Relaxed crystal structures

PrLu31O32(O2)16 (Cm), relaxed in r2SCAN:
{"group": "Cm", "cell": {"a": 17.226, "b": 14.364, "c": 12.105, "beta": 128.6}, "sites": [["Pr", "2a", 0, 0, 0], ["Lu", "2a", 0.0015, 0, 0.496], ["Lu", "2a", 0.1815, 0, 0.4485], ["Lu", "2a", 0.1826, 0, 0.947], ["Lu", "2a", 0.5025, 0, 0.9956], ["Lu", "2a", 0.5027, 0, 0.4963], ["Lu", "2a", 0.6817, 0, 0.4473], ["Lu", "2a", 0.6833, 0, 0.9487], ["Lu", "4b", 0.0015, 0.253, 0.9944], ["Lu", "4b", 0.0022, 0.2504, 0.4967], ["Lu", "4b", 0.1814, 0.2495, 0.4471], ["Lu", "4b", 0.1814, 0.2496, 0.9475], ["Lu", "4b", 0.2503, 0.3732, 0.7433], ["Lu", "4b", 0.251, 0.3746, 0.2454], ["Lu", "4b", 0.252, 0.1247, 0.7457], ["Lu", "4b", 0.2538, 0.1254, 0.2469], ["Lu", "4b", 0.4301, 0.3731, 0.1999], ["Lu", "4b", 0.4307, 0.3736, 0.6951], ["Lu", "4b", 0.432, 0.1243, 0.6975], ["Lu", "4b", 0.432, 0.1248, 0.1978], ["O", "2a", 0.0183, 0, 0.3247], ["O", "2a", 0.0185, 0, 0.8199], ["O", "2a", 0.164, 0, 0.6173], ["O", "2a", 0.1714, 0, 0.1217], ["O", "2a", 0.2938, 0, 0.4008], ["O", "2a", 0.294, 0, 0.8997], ["O", "2a", 0.3898, 0, 0.0432], ["O", "2a", 0.3901, 0, 0.5438], ["O", "2a", 0.5193, 0, 0.3261], ["O", "2a", 0.5206, 0, 0.8265], ["O", "2a", 0.6649, 0, 0.1177], ["O", "2a", 0.6656, 0, 0.6185], ["O", "2a", 0.7932, 0, 0.3984], ["O", "2a", 0.7964, 0, 0.9001], ["O", "2a", 0.8832, 0, 0.0518], ["O", "2a", 0.8887, 0, 0.5425], ["O", "4b", 0.0189, 0.2509, 0.3277], ["O", "4b", 0.0195, 0.2513, 0.8247], ["O", "4b", 0.0425, 0.1351, 0.1552], ["O", "4b", 0.0439, 0.1252, 0.6491], ["O", "4b", 0.0436, 0.3759, 0.1494], ["O", "4b", 0.0447, 0.3754, 0.6501], ["O", "4b", 0.1392, 0.3747, 0.2931], ["O", "4b", 0.1402, 0.1253, 0.2943], ["O", "4b", 0.1396, 0.125, 0.7927], ["O", "4b", 0.1403, 0.3751, 0.794], ["O", "4b", 0.1642, 0.2491, 0.1176], ["O", "4b", 0.1645, 0.2492, 0.6173], ["O", "4b", 0.2677, 0.3734, 0.0759], ["O", "4b", 0.2677, 0.3748, 0.573], ["O", "4b", 0.2692, 0.1246, 0.5761], ["O", "4b", 0.2698, 0.1255, 0.0758], ["O", "4b", 0.2929, 0.2489, 0.8997], ["O", "4b", 0.2939, 0.2498, 0.3998], ["O", "4b", 0.3892, 0.2499, 0.0427], ["O", "4b", 0.3896, 0.2492, 0.5435], ["O", "4b", 0.4107, 0.3667, 0.8606], ["O", "4b", 0.4144, 0.1234, 0.8669], ["O", "4b", 0.414, 0.3746, 0.3686], ["O", "4b", 0.4152, 0.1246, 0.3685]]}

Lu31SbO32(O2)16 (Cm), relaxed in r2SCAN:
{"group": "Cm", "cell": {"a": 17.234, "b": 14.327, "c": 12.086, "beta": 128.55}, "sites": [["Lu", "2a", 0, 0, 0], ["Lu", "2a", 0.0007, 0, 0.5006], ["Lu", "2a", 0.1795, 0, 0.9515], ["Lu", "2a", 0.1807, 0, 0.453], ["Lu", "2a", 0.5004, 0, 0.9997], ["Lu", "2a", 0.6795, 0, 0.9513], ["Lu", "2a", 0.6829, 0, 0.453], ["Lu", "4b", 0.0005, 0.25, 0.0006], ["Lu", "4b", 0.0007, 0.249, 0.5006], ["Lu", "4b", 0.1796, 0.2502, 0.4516], ["Lu", "4b", 0.1796, 0.2503, 0.9519], ["Lu", "4b", 0.2491, 0.1251, 0.2493], ["Lu", "4b", 0.25, 0.1251, 0.7501], ["Lu", "4b", 0.2513, 0.3743, 0.751], ["Lu", "4b", 0.2507, 0.375, 0.2502], ["Lu", "4b", 0.429, 0.1252, 0.7019], ["Lu", "4b", 0.4287, 0.1263, 0.1988], ["Lu", "4b", 0.4301, 0.3754, 0.2023], ["Lu", "4b", 0.4304, 0.3746, 0.7025], ["Sb", "2a", 0.5005, 0, 0.4954], ["O", "2a", 0.0172, 0, 0.8301], ["O", "2a", 0.018, 0, 0.3308], ["O", "2a", 0.1625, 0, 0.1217], ["O", "2a", 0.1631, 0, 0.6228], ["O", "2a", 0.2904, 0, 0.4034], ["O", "2a", 0.2922, 0, 0.9049], ["O", "2a", 0.3809, 0, 0.5513], ["O", "2a", 0.3882, 0, 0.0483], ["O", "2a", 0.5173, 0, 0.8297], ["O", "2a", 0.5179, 0, 0.3321], ["O", "2a", 0.6628, 0, 0.1217], ["O", "2a", 0.6677, 0, 0.6231], ["O", "2a", 0.792, 0, 0.9045], ["O", "2a", 0.793, 0, 0.4042], ["O", "2a", 0.8879, 0, 0.0479], ["O", "2a", 0.8883, 0, 0.5481], ["O", "4b", 0.0173, 0.2494, 0.832], ["O", "4b", 0.0172, 0.25, 0.3296], ["O", "4b", 0.0419, 0.125, 0.154], ["O", "4b", 0.0422, 0.1247, 0.6543], ["O", "4b", 0.0422, 0.3757, 0.1544], ["O", "4b", 0.0427, 0.3648, 0.661], ["O", "4b", 0.1376, 0.1252, 0.2975], ["O", "4b", 0.1379, 0.1251, 0.7979], ["O", "4b", 0.1381, 0.3755, 0.2977], ["O", "4b", 0.1396, 0.3735, 0.8002], ["O", "4b", 0.1628, 0.2502, 0.1223], ["O", "4b", 0.1628, 0.2503, 0.6219], ["O", "4b", 0.2661, 0.1263, 0.5799], ["O", "4b", 0.2669, 0.125, 0.0796], ["O", "4b", 0.2683, 0.3742, 0.5803], ["O", "4b", 0.2679, 0.3751, 0.0811], ["O", "4b", 0.2918, 0.2501, 0.4037], ["O", "4b", 0.2924, 0.2495, 0.9047], ["O", "4b", 0.3881, 0.2502, 0.048], ["O", "4b", 0.3878, 0.2496, 0.5468], ["O", "4b", 0.4118, 0.126, 0.3687], ["O", "4b", 0.4125, 0.1249, 0.8724], ["O", "4b", 0.4129, 0.375, 0.8724], ["O", "4b", 0.4131, 0.3755, 0.3723]]}

Lu31GaO32(O2)16 (Cm), relaxed in r2SCAN:
{"group": "Cm", "cell": {"a": 17.144, "b": 14.266, "c": 12.078, "beta": 128.62}, "sites": [["Lu", "2a", 0, 0, 0], ["Lu", "2a", 0.0006, 0, 0.5009], ["Lu", "2a", 0.1806, 0, 0.4527], ["Lu", "2a", 0.1814, 0, 0.9536], ["Lu", "2a", 0.5014, 0, 0.0005], ["Lu", "2a", 0.6784, 0, 0.4501], ["Lu", "2a", 0.6804, 0, 0.9519], ["Lu", "4b", 0.0007, 0.2493, 0], ["Lu", "4b", 0.002, 0.2529, 0.5028], ["Lu", "4b", 0.1812, 0.2493, 0.9539], ["Lu", "4b", 0.181, 0.2497, 0.4526], ["Lu", "4b", 0.2469, 0.3755, 0.7481], ["Lu", "4b", 0.2511, 0.3745, 0.2506], ["Lu", "4b", 0.2518, 0.1248, 0.7511], ["Lu", "4b", 0.2539, 0.1225, 0.2543], ["Lu", "4b", 0.4299, 0.3753, 0.7026], ["Lu", "4b", 0.4305, 0.3746, 0.203], ["Lu", "4b", 0.4327, 0.1237, 0.2036], ["Lu", "4b", 0.4326, 0.1241, 0.7022], ["Ga", "2a", 0.4995, 0, 0.4902], ["O", "2a", 0.0173, 0, 0.3302], ["O", "2a", 0.0184, 0, 0.8313], ["O", "2a", 0.1634, 0, 0.6221], ["O", "2a", 0.1636, 0, 0.123], ["O", "2a", 0.293, 0, 0.9048], ["O", "2a", 0.295, 0, 0.4083], ["O", "2a", 0.3893, 0, 0.0481], ["O", "2a", 0.3958, 0, 0.5449], ["O", "2a", 0.5185, 0, 0.3279], ["O", "2a", 0.5186, 0, 0.8322], ["O", "2a", 0.6479, 0, 0.61], ["O", "2a", 0.6641, 0, 0.1232], ["O", "2a", 0.7909, 0, 0.9019], ["O", "2a", 0.7929, 0, 0.4046], ["O", "2a", 0.887, 0, 0.0458], ["O", "2a", 0.8886, 0, 0.5488], ["O", "4b", 0.0182, 0.2494, 0.8308], ["O", "4b", 0.0177, 0.2511, 0.3316], ["O", "4b", 0.0425, 0.1246, 0.155], ["O", "4b", 0.0433, 0.1257, 0.6558], ["O", "4b", 0.0433, 0.3768, 0.6548], ["O", "4b", 0.0435, 0.3742, 0.1543], ["O", "4b", 0.1381, 0.3741, 0.7997], ["O", "4b", 0.139, 0.1245, 0.2983], ["O", "4b", 0.1391, 0.3742, 0.2986], ["O", "4b", 0.1395, 0.1247, 0.7996], ["O", "4b", 0.1643, 0.2482, 0.1237], ["O", "4b", 0.1636, 0.2491, 0.6222], ["O", "4b", 0.2662, 0.3765, 0.5805], ["O", "4b", 0.2682, 0.3747, 0.0812], ["O", "4b", 0.2693, 0.1243, 0.5809], ["O", "4b", 0.2708, 0.1247, 0.085], ["O", "4b", 0.2926, 0.2502, 0.9043], ["O", "4b", 0.2942, 0.2485, 0.4044], ["O", "4b", 0.3887, 0.2501, 0.048], ["O", "4b", 0.3892, 0.2502, 0.5494], ["O", "4b", 0.4113, 0.3754, 0.8708], ["O", "4b", 0.4141, 0.1251, 0.8726], ["O", "4b", 0.414, 0.3736, 0.3736], ["O", "4b", 0.4211, 0.1132, 0.3817]]}

Lu31AlO32(O2)16 (Cm), relaxed in r2SCAN:
{"group": "Cm", "cell": {"a": 17.117, "b": 14.268, "c": 12.078, "beta": 128.62}, "sites": [["Lu", "2a", 0, 0, 0], ["Lu", "2a", 0.0004, 0, 0.5009], ["Lu", "2a", 0.1808, 0, 0.4526], ["Lu", "2a", 0.1818, 0, 0.954], ["Lu", "2a", 0.5009, 0, 0.0016], ["Lu", "2a", 0.5029, 0, 0.5032], ["Lu", "2a", 0.6801, 0, 0.9538], ["Lu", "4b", 0.0002, 0.2492, 0.9995], ["Lu", "4b", 0.0003, 0.2495, 0.5012], ["Lu", "4b", 0.1795, 0.2533, 0.4507], ["Lu", "4b", 0.1809, 0.2491, 0.9541], ["Lu", "4b", 0.2482, 0.3763, 0.2521], ["Lu", "4b", 0.2488, 0.3758, 0.7508], ["Lu", "4b", 0.2508, 0.1253, 0.7505], ["Lu", "4b", 0.2517, 0.1247, 0.2509], ["Lu", "4b", 0.4267, 0.378, 0.6985], ["Lu", "4b", 0.4295, 0.3752, 0.2027], ["Lu", "4b", 0.4304, 0.1256, 0.7031], ["Lu", "4b", 0.4361, 0.1243, 0.2066], ["Al", "2a", 0.6826, 0, 0.4769], ["O", "2a", 0.0178, 0, 0.3315], ["O", "2a", 0.0176, 0, 0.8305], ["O", "2a", 0.1631, 0, 0.1223], ["O", "2a", 0.1641, 0, 0.6236], ["O", "2a", 0.2929, 0, 0.4046], ["O", "2a", 0.295, 0, 0.9086], ["O", "2a", 0.3886, 0, 0.5491], ["O", "2a", 0.3912, 0, 0.0528], ["O", "2a", 0.5172, 0, 0.8303], ["O", "2a", 0.5389, 0, 0.3487], ["O", "2a", 0.6625, 0, 0.1213], ["O", "2a", 0.6637, 0, 0.623], ["O", "2a", 0.7838, 0, 0.4089], ["O", "2a", 0.7917, 0, 0.9051], ["O", "2a", 0.8857, 0, 0.5448], ["O", "2a", 0.8881, 0, 0.0484], ["O", "4b", 0.017, 0.2479, 0.8295], ["O", "4b", 0.0178, 0.2488, 0.3317], ["O", "4b", 0.0423, 0.1244, 0.6556], ["O", "4b", 0.0417, 0.1245, 0.1539], ["O", "4b", 0.0429, 0.3733, 0.1523], ["O", "4b", 0.0426, 0.3745, 0.6548], ["O", "4b", 0.1374, 0.3749, 0.2978], ["O", "4b", 0.1381, 0.1257, 0.2977], ["O", "4b", 0.138, 0.3745, 0.7996], ["O", "4b", 0.139, 0.1244, 0.7989], ["O", "4b", 0.1633, 0.249, 0.1228], ["O", "4b", 0.1638, 0.2511, 0.6223], ["O", "4b", 0.2578, 0.3899, 0.57], ["O", "4b", 0.2674, 0.1264, 0.5798], ["O", "4b", 0.2671, 0.3749, 0.0811], ["O", "4b", 0.2709, 0.1244, 0.0834], ["O", "4b", 0.2924, 0.2496, 0.4044], ["O", "4b", 0.2928, 0.2498, 0.9058], ["O", "4b", 0.387, 0.2517, 0.5497], ["O", "4b", 0.3889, 0.2499, 0.0497], ["O", "4b", 0.4102, 0.3754, 0.8679], ["O", "4b", 0.4119, 0.3756, 0.373], ["O", "4b", 0.4131, 0.1254, 0.872], ["O", "4b", 0.4158, 0.1232, 0.3735]]}

Lu31YO32(O2)16 (Cm), relaxed in r2SCAN:
{"group": "Cm", "cell": {"a": 17.203, "b": 14.324, "c": 12.078, "beta": 128.53}, "sites": [["Lu", "2a", 0, 0, 0], ["Lu", "2a", 0, 0, 0.5002], ["Lu", "2a", 0.1794, 0, 0.4517], ["Lu", "2a", 0.1798, 0, 0.952], ["Lu", "2a", 0.4997, 0, 0.5001], ["Lu", "2a", 0.6795, 0, 0.4521], ["Lu", "2a", 0.6796, 0, 0.9516], ["Lu", "4b", 0.1794, 0.2501, 0.4517], ["Lu", "4b", 0.1794, 0.2501, 0.9518], ["Lu", "4b", 0.2494, 0.1256, 0.7493], ["Lu", "4b", 0.2496, 0.1251, 0.2499], ["Lu", "4b", 0.2503, 0.3749, 0.2503], ["Lu", "4b", 0.2499, 0.3751, 0.7501], ["Lu", "4b", 0.4292, 0.1254, 0.7011], ["Lu", "4b", 0.4291, 0.1255, 0.2024], ["Lu", "4b", 0.4295, 0.3751, 0.2018], ["Lu", "4b", 0.4295, 0.3752, 0.7017], ["Lu", "4b", 0.4999, 0.2501, 0.5003], ["Lu", "4b", 0.4997, 0.2509, 0.9997], ["Y", "2a", 0.4989, 0, 0.0009], ["O", "2a", 0.017, 0, 0.3301], ["O", "2a", 0.0174, 0, 0.8301], ["O", "2a", 0.1624, 0, 0.1218], ["O", "2a", 0.1626, 0, 0.6221], ["O", "2a", 0.2916, 0, 0.4037], ["O", "2a", 0.2925, 0, 0.904], ["O", "2a", 0.3859, 0, 0.0502], ["O", "2a", 0.3873, 0, 0.5474], ["O", "2a", 0.5168, 0, 0.3297], ["O", "2a", 0.5167, 0, 0.8283], ["O", "2a", 0.6622, 0, 0.6218], ["O", "2a", 0.664, 0, 0.1229], ["O", "2a", 0.7917, 0, 0.4044], ["O", "2a", 0.7917, 0, 0.9041], ["O", "2a", 0.8876, 0, 0.0476], ["O", "2a", 0.8876, 0, 0.5478], ["O", "4b", 0.0169, 0.2497, 0.3304], ["O", "4b", 0.0171, 0.2496, 0.8297], ["O", "4b", 0.0417, 0.1247, 0.154], ["O", "4b", 0.042, 0.1249, 0.6542], ["O", "4b", 0.0416, 0.3725, 0.1555], ["O", "4b", 0.0417, 0.3749, 0.6539], ["O", "4b", 0.1374, 0.125, 0.2976], ["O", "4b", 0.1375, 0.375, 0.7975], ["O", "4b", 0.1377, 0.125, 0.7978], ["O", "4b", 0.1378, 0.3748, 0.2982], ["O", "4b", 0.1623, 0.2502, 0.1219], ["O", "4b", 0.1623, 0.2502, 0.6218], ["O", "4b", 0.2666, 0.1254, 0.08], ["O", "4b", 0.2666, 0.125, 0.5792], ["O", "4b", 0.2671, 0.3749, 0.08], ["O", "4b", 0.267, 0.3751, 0.5801], ["O", "4b", 0.2915, 0.2503, 0.9041], ["O", "4b", 0.2918, 0.25, 0.4041], ["O", "4b", 0.3874, 0.2501, 0.0475], ["O", "4b", 0.3875, 0.2502, 0.5477], ["O", "4b", 0.4112, 0.1274, 0.8699], ["O", "4b", 0.4122, 0.1251, 0.3721], ["O", "4b", 0.4125, 0.3751, 0.3721], ["O", "4b", 0.4123, 0.3755, 0.8717]]}

Lu31ScO32(O2)16 (Cm), relaxed in r2SCAN:
{"group": "Cm", "cell": {"a": 17.179, "b": 14.282, "c": 12.054, "beta": 128.51}, "sites": [["Lu", "2a", 0, 0, 0], ["Lu", "2a", 0.0001, 0, 0.5002], ["Lu", "2a", 0.1796, 0, 0.4517], ["Lu", "2a", 0.1799, 0, 0.9521], ["Lu", "2a", 0.5003, 0, 0], ["Lu", "2a", 0.679, 0, 0.4519], ["Lu", "2a", 0.6796, 0, 0.9511], ["Lu", "4b", 0.0001, 0.2501, 0.9998], ["Lu", "4b", 0.0006, 0.2515, 0.5008], ["Lu", "4b", 0.1799, 0.2499, 0.4518], ["Lu", "4b", 0.1799, 0.2499, 0.952], ["Lu", "4b", 0.2491, 0.3753, 0.7493], ["Lu", "4b", 0.2502, 0.3749, 0.2501], ["Lu", "4b", 0.2513, 0.1241, 0.2516], ["Lu", "4b", 0.2507, 0.1249, 0.7504], ["Lu", "4b", 0.4303, 0.1243, 0.2033], ["Lu", "4b", 0.4296, 0.3748, 0.2019], ["Lu", "4b", 0.4296, 0.375, 0.7018], ["Lu", "4b", 0.4305, 0.1243, 0.7009], ["Sc", "2a", 0.5009, 0, 0.4976], ["O", "2a", 0.0169, 0, 0.3298], ["O", "2a", 0.0174, 0, 0.8301], ["O", "2a", 0.1625, 0, 0.1219], ["O", "2a", 0.1627, 0, 0.622], ["O", "2a", 0.2923, 0, 0.405], ["O", "2a", 0.2924, 0, 0.9049], ["O", "2a", 0.3884, 0, 0.0484], ["O", "2a", 0.3908, 0, 0.5446], ["O", "2a", 0.5174, 0, 0.3331], ["O", "2a", 0.5175, 0, 0.8305], ["O", "2a", 0.6581, 0, 0.6185], ["O", "2a", 0.6628, 0, 0.122], ["O", "2a", 0.792, 0, 0.4043], ["O", "2a", 0.7918, 0, 0.9034], ["O", "2a", 0.8876, 0, 0.0472], ["O", "2a", 0.8879, 0, 0.5479], ["O", "4b", 0.0174, 0.2503, 0.8295], ["O", "4b", 0.0172, 0.2505, 0.3305], ["O", "4b", 0.0419, 0.125, 0.1543], ["O", "4b", 0.0423, 0.1254, 0.6544], ["O", "4b", 0.0421, 0.3751, 0.1546], ["O", "4b", 0.0421, 0.3785, 0.6515], ["O", "4b", 0.137, 0.3755, 0.7963], ["O", "4b", 0.1379, 0.1249, 0.2977], ["O", "4b", 0.1382, 0.1249, 0.7981], ["O", "4b", 0.138, 0.375, 0.2982], ["O", "4b", 0.1628, 0.2496, 0.1222], ["O", "4b", 0.1628, 0.2497, 0.6219], ["O", "4b", 0.2672, 0.3749, 0.0797], ["O", "4b", 0.2669, 0.3754, 0.5801], ["O", "4b", 0.2681, 0.125, 0.0815], ["O", "4b", 0.268, 0.1246, 0.5801], ["O", "4b", 0.292, 0.2501, 0.9041], ["O", "4b", 0.2927, 0.2495, 0.4042], ["O", "4b", 0.3879, 0.2498, 0.0478], ["O", "4b", 0.3882, 0.25, 0.5482], ["O", "4b", 0.4122, 0.3749, 0.8715], ["O", "4b", 0.4129, 0.1249, 0.8717], ["O", "4b", 0.4127, 0.3743, 0.3722], ["O", "4b", 0.4152, 0.1204, 0.3756]]}

Lu31BiO32(O2)16 (Cm), relaxed in r2SCAN:
{"group": "Cm", "cell": {"a": 17.242, "b": 14.339, "c": 12.097, "beta": 128.56}, "sites": [["Lu", "2a", 0.0002, 0, 0], ["Lu", "2a", 0.0004, 0, 0.4999], ["Lu", "2a", 0.1793, 0, 0.9511], ["Lu", "2a", 0.1803, 0, 0.4524], ["Lu", "2a", 0.5, 0, 0], ["Lu", "2a", 0.6795, 0, 0.9519], ["Lu", "2a", 0.6817, 0, 0.4516], ["Lu", "4b", 0, 0.2479, 0.4993], ["Lu", "4b", 0.0004, 0.2499, 0.0006], ["Lu", "4b", 0.1794, 0.2503, 0.4515], ["Lu", "4b", 0.1794, 0.2502, 0.9514], ["Lu", "4b", 0.2484, 0.1259, 0.2481], ["Lu", "4b", 0.2494, 0.1251, 0.7496], ["Lu", "4b", 0.2503, 0.3751, 0.2498], ["Lu", "4b", 0.2519, 0.3742, 0.7513], ["Lu", "4b", 0.4283, 0.126, 0.7028], ["Lu", "4b", 0.4286, 0.1262, 0.1989], ["Lu", "4b", 0.4299, 0.3754, 0.2017], ["Lu", "4b", 0.4301, 0.3748, 0.7019], ["Bi", "2a", 0.5002, 0, 0.5018], ["O", "2a", 0.017, 0, 0.8298], ["O", "2a", 0.0179, 0, 0.3303], ["O", "2a", 0.1626, 0, 0.1217], ["O", "2a", 0.1626, 0, 0.622], ["O", "2a", 0.2911, 0, 0.4035], ["O", "2a", 0.2915, 0, 0.9033], ["O", "2a", 0.3811, 0, 0.5523], ["O", "2a", 0.3872, 0, 0.0469], ["O", "2a", 0.5168, 0, 0.8292], ["O", "2a", 0.5177, 0, 0.326], ["O", "2a", 0.6624, 0, 0.1214], ["O", "2a", 0.6695, 0, 0.6255], ["O", "2a", 0.7924, 0, 0.4037], ["O", "2a", 0.792, 0, 0.9047], ["O", "2a", 0.888, 0, 0.0479], ["O", "2a", 0.8879, 0, 0.5474], ["O", "4b", 0.0174, 0.2494, 0.3291], ["O", "4b", 0.017, 0.2495, 0.8315], ["O", "4b", 0.0417, 0.1244, 0.6537], ["O", "4b", 0.0421, 0.1249, 0.1539], ["O", "4b", 0.0418, 0.3657, 0.6602], ["O", "4b", 0.0421, 0.3751, 0.1537], ["O", "4b", 0.1373, 0.1252, 0.7972], ["O", "4b", 0.1376, 0.1251, 0.2975], ["O", "4b", 0.1379, 0.375, 0.297], ["O", "4b", 0.1391, 0.3741, 0.7992], ["O", "4b", 0.1625, 0.2505, 0.6217], ["O", "4b", 0.1625, 0.2504, 0.1216], ["O", "4b", 0.2661, 0.125, 0.078], ["O", "4b", 0.2658, 0.1262, 0.5799], ["O", "4b", 0.2675, 0.3751, 0.0805], ["O", "4b", 0.2681, 0.3743, 0.5801], ["O", "4b", 0.2913, 0.2506, 0.4039], ["O", "4b", 0.2921, 0.2497, 0.9043], ["O", "4b", 0.3875, 0.2498, 0.5467], ["O", "4b", 0.3878, 0.2504, 0.0476], ["O", "4b", 0.4094, 0.1307, 0.3658], ["O", "4b", 0.4121, 0.1251, 0.8723], ["O", "4b", 0.4131, 0.3751, 0.8724], ["O", "4b", 0.4127, 0.376, 0.3714]]}

LaLu31O32(O2)16 (Cm), relaxed in r2SCAN:
{"group": "Cm", "cell": {"a": 17.231, "b": 14.371, "c": 12.114, "beta": 128.64}, "sites": [["La", "2a", 0, 0, 0], ["Lu", "2a", 0.0021, 0, 0.495], ["Lu", "2a", 0.1821, 0, 0.4474], ["Lu", "2a", 0.1834, 0, 0.9458], ["Lu", "2a", 0.5034, 0, 0.9944], ["Lu", "2a", 0.5037, 0, 0.4953], ["Lu", "2a", 0.6826, 0, 0.4462], ["Lu", "2a", 0.6845, 0, 0.9481], ["Lu", "4b", 0.0022, 0.2534, 0.993], ["Lu", "4b", 0.0031, 0.2506, 0.4959], ["Lu", "4b", 0.1821, 0.2494, 0.4458], ["Lu", "4b", 0.1822, 0.2495, 0.9463], ["Lu", "4b", 0.251, 0.3729, 0.7418], ["Lu", "4b", 0.2516, 0.3745, 0.2443], ["Lu", "4b", 0.2528, 0.1246, 0.7446], ["Lu", "4b", 0.2547, 0.1253, 0.2456], ["Lu", "4b", 0.4307, 0.3726, 0.1994], ["Lu", "4b", 0.4315, 0.3735, 0.6938], ["Lu", "4b", 0.4328, 0.1241, 0.6963], ["Lu", "4b", 0.4329, 0.1248, 0.1967], ["O", "2a", 0.0187, 0, 0.3235], ["O", "2a", 0.0192, 0, 0.8187], ["O", "2a", 0.1647, 0, 0.6161], ["O", "2a", 0.1729, 0, 0.1204], ["O", "2a", 0.2943, 0, 0.3996], ["O", "2a", 0.2948, 0, 0.8985], ["O", "2a", 0.3907, 0, 0.042], ["O", "2a", 0.3908, 0, 0.5425], ["O", "2a", 0.5202, 0, 0.3252], ["O", "2a", 0.5216, 0, 0.8255], ["O", "2a", 0.6659, 0, 0.1166], ["O", "2a", 0.6668, 0, 0.6177], ["O", "2a", 0.794, 0, 0.3971], ["O", "2a", 0.7983, 0, 0.8997], ["O", "2a", 0.8826, 0, 0.0525], ["O", "2a", 0.8894, 0, 0.5414], ["O", "4b", 0.0196, 0.2512, 0.3271], ["O", "4b", 0.0203, 0.2515, 0.8233], ["O", "4b", 0.0427, 0.1374, 0.1548], ["O", "4b", 0.0444, 0.3761, 0.1482], ["O", "4b", 0.0446, 0.1253, 0.6479], ["O", "4b", 0.0457, 0.3756, 0.6492], ["O", "4b", 0.1403, 0.1249, 0.7915], ["O", "4b", 0.1399, 0.3747, 0.2919], ["O", "4b", 0.1408, 0.1251, 0.2926], ["O", "4b", 0.1414, 0.3752, 0.7931], ["O", "4b", 0.1649, 0.2489, 0.1163], ["O", "4b", 0.1654, 0.2491, 0.6161], ["O", "4b", 0.2682, 0.3731, 0.0749], ["O", "4b", 0.2684, 0.3746, 0.5715], ["O", "4b", 0.2699, 0.1245, 0.575], ["O", "4b", 0.2708, 0.1256, 0.0747], ["O", "4b", 0.2936, 0.2488, 0.8985], ["O", "4b", 0.2947, 0.2496, 0.3986], ["O", "4b", 0.3904, 0.249, 0.5423], ["O", "4b", 0.3899, 0.2499, 0.0413], ["O", "4b", 0.4113, 0.3659, 0.8587], ["O", "4b", 0.4152, 0.1231, 0.8655], ["O", "4b", 0.4147, 0.3744, 0.3678], ["O", "4b", 0.4161, 0.1244, 0.3675]]}
